Relaxed structures: Fm-3m TaC(100) on P4/mmm TiAl(110)

8 cells of TaC(100) on 5 of TiAl(110), with [010] along [2-21]; the film is strained by +1.9% and −0.4% in the plane and +0.0% along its normal. The learned potential PET-MAD placed the film on the substrate, for up to three pairs of terminations. DFT then relaxed up to 6 Å on each side of the interface, with the rest of the substrate held and the rest of the film rigid, and the same atoms of each slab alone.

The interface (30 Al, 48 C, 48 Ta and 30 Ti atoms), relaxed in r2SCAN+rVV10:
156
Lattice="-7.9371 4.0613 0 -3.9686 -8.1226 0 0 0 38.4" pbc="T T F"
Al -3.971 -6.095 7.592
Ti -9.925 -4.062 7.591
Ti -5.957 -4.062 7.591
Ti -1.988 -4.062 7.591
Al -7.94 -2.033 7.592
Al -3.971 -2.033 7.592
Ti -5.957 -0.001 7.591
Ti -1.988 0 7.591
Al -7.94 2.028 7.592
Al -3.971 2.028 7.592
Al -5.953 -6.093 9.524
Al -9.922 -2.032 9.524
Al -5.953 -2.032 9.524
Al -1.984 -2.032 9.524
Al -5.953 2.029 9.524
Ti -7.936 -4.063 9.56
Ti -3.968 -4.063 9.56
Ti -7.936 -0.002 9.56
Ti -3.968 -0.002 9.56
Ti -7.936 4.059 9.56
Al -3.97 -6.093 11.525
Ti -9.922 -4.062 11.529
Ti -5.953 -4.062 11.529
Ti -1.985 -4.062 11.529
Al -7.938 -2.032 11.525
Al -3.97 -2.032 11.525
Ti -5.953 0 11.529
Ti -1.985 0 11.529
Al -7.938 2.029 11.525
Al -3.97 2.03 11.525
Ti -3.962 -8.105 13.482
Al -5.946 -6.089 13.498
Ti -3.949 -4.077 13.471
Ti -7.96 -4.047 13.471
Al -9.923 -2.031 13.527
Al -5.961 -2.036 13.496
Al -1.979 -2.047 13.52
Ti -7.946 -0.019 13.48
Ti -3.969 -0.002 13.458
Al -5.96 2.045 13.52
Ti -5.956 -4.06 15.402
Ti -5.969 -0.031 15.42
Ti -1.971 0.023 15.423
Al -3.989 2.033 15.45
Al -3.958 -6.065 15.53
Ti -9.961 -3.991 15.521
Al -7.951 -2.058 15.531
Al -3.95 -2.036 15.453
Ti -9.884 -0.069 15.521
Al -7.938 2.029 15.471
Al -5.909 -6.062 17.296
Al -6.003 -2.064 17.308
Al -1.961 -2.135 17.339
Al -5.979 2.126 17.323
Ti -7.873 -4.315 17.564
Ti -4.04 -3.812 17.56
Al -9.92 -2.028 17.634
Ti -7.657 0.046 17.567
Ti -3.97 0.005 17.571
Ti -0.274 -0.047 17.569
C -7.927 2.038 19.437
C -4.936 -7.179 19.568
C -8.847 -5.043 19.566
C -5.94 -4.054 19.584
C -3.037 -3.062 19.552
C -6.949 -0.932 19.562
C -9.912 -2.024 19.747
C -3.959 0.007 19.692
Ta -10.741 -4.07 19.844
Ta -9.085 0.023 19.845
Ta -6.976 -6.06 19.862
Ta -4.017 -5.252 19.862
Ta -7.869 -2.859 19.861
Ta -4.906 -2.05 19.863
Ta -1.937 -0.97 19.869
Ta -5.981 0.985 19.865
Ta -5.942 -4.054 21.949
Ta -7.926 2.036 21.94
Ta -4.963 -7.143 21.96
C -6.919 -6.101 21.995
Ta -8.883 -5.079 21.969
C -3.964 -5.083 21.996
C -10.892 -4.052 21.983
C -7.921 -3.026 21.995
Ta -3.001 -3.031 21.971
Ta -9.91 -2.023 22.005
C -4.966 -2.008 21.995
Ta -6.921 -0.965 21.959
C -1.981 -1.013 21.99
C -8.929 0.004 21.984
Ta -3.959 0.007 21.969
C -5.936 1.027 21.989
C -4.942 -7.106 24.197
Ta -6.937 -6.056 24.164
C -8.912 -5.065 24.197
Ta -3.96 -5.021 24.169
Ta -10.902 -4.096 24.163
C -5.943 -4.055 24.196
Ta -7.926 -3.086 24.168
C -2.971 -3.044 24.197
Ta -4.946 -2.055 24.163
C -9.912 -2.025 24.211
Ta -1.969 -1.057 24.16
C -6.941 -1.003 24.197
Ta -8.92 0.047 24.163
C -3.959 0.006 24.207
Ta -5.947 1.071 24.16
C -7.927 2.037 24.178
Ta -4.95 -7.101 26.418
C -6.935 -6.085 26.418
Ta -8.919 -5.07 26.418
C -3.958 -5.07 26.418
C -10.903 -4.055 26.418
Ta -5.942 -4.055 26.418
C -7.927 -3.039 26.418
Ta -2.966 -3.039 26.418
Ta -9.911 -2.024 26.418
C -4.95 -2.024 26.418
Ta -6.935 -1.009 26.418
C -1.974 -1.009 26.418
C -8.919 0.007 26.418
Ta -3.958 0.007 26.418
C -5.942 1.022 26.418
Ta -7.927 2.037 26.418
Ta -6.934 -6.086 28.587
Ta -3.958 -5.07 28.587
Ta -10.903 -4.055 28.587
Ta -7.926 -3.04 28.587
Ta -4.95 -2.024 28.587
Ta -1.973 -1.009 28.587
Ta -8.918 0.006 28.587
Ta -5.942 1.022 28.587
C -4.95 -7.1 28.662
C -8.918 -5.069 28.662
C -5.942 -4.054 28.662
C -2.966 -3.038 28.662
C -9.911 -2.023 28.662
C -6.934 -1.008 28.662
C -3.958 0.007 28.662
C -7.926 2.038 28.662
Ta -4.946 -7.096 30.717
Ta -8.914 -5.066 30.717
Ta -5.938 -4.05 30.717
Ta -2.961 -3.035 30.717
Ta -9.906 -2.02 30.717
Ta -6.93 -1.004 30.717
Ta -3.953 0.011 30.717
Ta -7.922 2.042 30.717
C -6.93 -6.084 30.933
C -3.953 -5.069 30.933
C -10.898 -4.053 30.933
C -7.922 -3.038 30.933
C -4.946 -2.023 30.933
C -1.969 -1.007 30.933
C -8.914 0.008 30.933
C -5.938 1.023 30.933

The strained slab of Fm-3m TaC(100) alone (48 C and 48 Ta atoms), relaxed in r2SCAN+rVV10:
96
Lattice="-7.9371 4.0613 0 -3.9686 -8.1226 0 0 0 25.6" pbc="T T F"
C -4.95 -7.102 7.183
C -8.919 -5.072 7.183
C -5.942 -4.056 7.183
C -2.966 -3.041 7.183
C -9.911 -2.026 7.183
C -6.934 -1.01 7.183
C -3.958 0.005 7.183
C -7.927 2.035 7.183
Ta -6.934 -6.087 7.367
Ta -3.958 -5.072 7.367
Ta -10.903 -4.056 7.367
Ta -7.927 -3.041 7.367
Ta -4.95 -2.026 7.367
Ta -1.974 -1.01 7.367
Ta -8.919 0.005 7.367
Ta -5.942 1.02 7.367
C -6.935 -6.088 9.434
C -3.958 -5.072 9.434
C -10.903 -4.057 9.434
C -7.927 -3.041 9.434
C -4.95 -2.026 9.434
C -1.974 -1.011 9.434
C -8.919 0.004 9.434
C -5.943 1.02 9.434
Ta -4.95 -7.103 9.49
Ta -8.919 -5.072 9.49
Ta -5.943 -4.057 9.49
Ta -2.966 -3.041 9.49
Ta -9.911 -2.026 9.49
Ta -6.935 -1.011 9.49
Ta -3.958 0.005 9.49
Ta -7.927 2.035 9.49
Ta -6.936 -6.086 11.643
Ta -3.959 -5.07 11.643
Ta -10.904 -4.055 11.643
Ta -7.928 -3.04 11.643
Ta -4.951 -2.024 11.643
Ta -1.975 -1.009 11.643
Ta -8.92 0.006 11.643
Ta -5.943 1.022 11.643
C -4.951 -7.101 11.694
C -8.92 -5.07 11.694
C -5.943 -4.055 11.694
C -2.967 -3.039 11.694
C -9.912 -2.024 11.694
C -6.935 -1.009 11.694
C -3.959 0.006 11.694
C -7.928 2.037 11.694
Ta -4.95 -7.102 13.907
C -6.934 -6.087 13.907
Ta -8.919 -5.071 13.907
C -3.958 -5.071 13.907
C -10.903 -4.056 13.907
Ta -5.942 -4.056 13.907
C -7.926 -3.041 13.907
Ta -2.966 -3.041 13.907
Ta -9.911 -2.026 13.907
C -4.95 -2.026 13.907
Ta -6.934 -1.01 13.907
C -1.974 -1.01 13.907
C -8.919 0.005 13.907
Ta -3.958 0.005 13.907
C -5.942 1.02 13.907
Ta -7.926 2.036 13.907
Ta -6.934 -6.087 16.076
Ta -3.957 -5.072 16.076
Ta -10.902 -4.056 16.076
Ta -7.926 -3.041 16.076
Ta -4.95 -2.026 16.076
Ta -1.973 -1.01 16.076
Ta -8.918 0.005 16.076
Ta -5.942 1.02 16.076
C -4.95 -7.101 16.151
C -8.918 -5.071 16.151
C -5.942 -4.055 16.151
C -2.965 -3.04 16.151
C -9.91 -2.025 16.151
C -6.934 -1.009 16.151
C -3.958 0.006 16.151
C -7.926 2.037 16.151
Ta -4.945 -7.098 18.206
Ta -8.914 -5.067 18.206
Ta -5.938 -4.052 18.206
Ta -2.961 -3.037 18.206
Ta -9.906 -2.021 18.206
Ta -6.93 -1.006 18.206
Ta -3.953 0.009 18.206
Ta -7.922 2.04 18.206
C -6.93 -6.085 18.422
C -3.953 -5.07 18.422
C -10.898 -4.055 18.422
C -7.922 -3.039 18.422
C -4.945 -2.024 18.422
C -1.969 -1.009 18.422
C -8.914 0.006 18.422
C -5.938 1.022 18.422
